Crystal record: Li3BaGaTe4 (P-43m)

Li3BaGaTe4 was derived from Li3SrGaTe4 (P-43m; itself a randomly generated crystal) by replacing Sr by Ba.

How was it computed?
PBEsol: plane-wave DFT (GPAW), gave the structure
HSE06: hybrid DFT (VASP), at the PBEsol geometry
PET-OMAD-S: machine-learned potential, relaxed for itself
r2SCAN: meta-GGA DFT (VASP), relaxed for itself

Computing times, on virtual CPUs of a shared server
Method | k-points | One run
PBEsol (GPAW) | 4×4×4 | 36 s on 2 CPUs
r2SCAN (VASP) | 4×4×4 | not given
HSE06 (VASP) | 2×2×2 | not given
PET-OMAD-S | n/a | under 1 s on 1 CPU
One run is the wall time to compute the 9-atom cell from scratch, at fixed geometry with those k-points, plus any analysis of its bands, orbitals and charges, which differs between methods.

Spin-orbit coupling is left out of the properties listed below, though the crystal holds Te.

Where are the atoms?
The crystal is cubic (P-43m). Its primitive cell in POSCAR format:
Li3BaGaTe4
1.0
-6.6427 0 0
0 0 6.6427
0 6.6427 0
Li Ga Ba Te
3 1 1 4
Direct
0 0.5 0
0.5 0 0
0 0 0.5
0.5 0.5 0.5
0 0 0
0.7284 0.7284 0.7284
0.2716 0.7284 0.2716
0.2716 0.2716 0.7284
0.7284 0.2716 0.2716

Ga has 4 Te at 2.63 Å.

What does the calculation predict?
Property | Method and value
Band gap (eV) | PBEsol gives 1.26, HSE06 gives 2.14, r2SCAN gives 1.61
Formation energy (eV/atom) | PBEsol gives −0.680, PET-OMAD-S gives −0.682
Volume per atom (Å³) | PBEsol gives 32.57, PET-OMAD-S gives 32.57, r2SCAN gives 33.54
Bulk modulus (GPa) | PBEsol gives 31
Harmonic-mean electron mass (m_e) | PBEsol gives 0.368
Shear modulus (GPa) | PBEsol gives 2
Highest TO phonon at Γ (cm⁻¹) | PBEsol gives 352, PET-OMAD-S gives 346

In PBEsol the gap is direct; the valence edge is mainly Te p.

What is known of its stability?
At 0 K, PBEsol finds no imaginary vibration at the zone centre, though PET-OMAD-S finds almost no stiffness against one strain.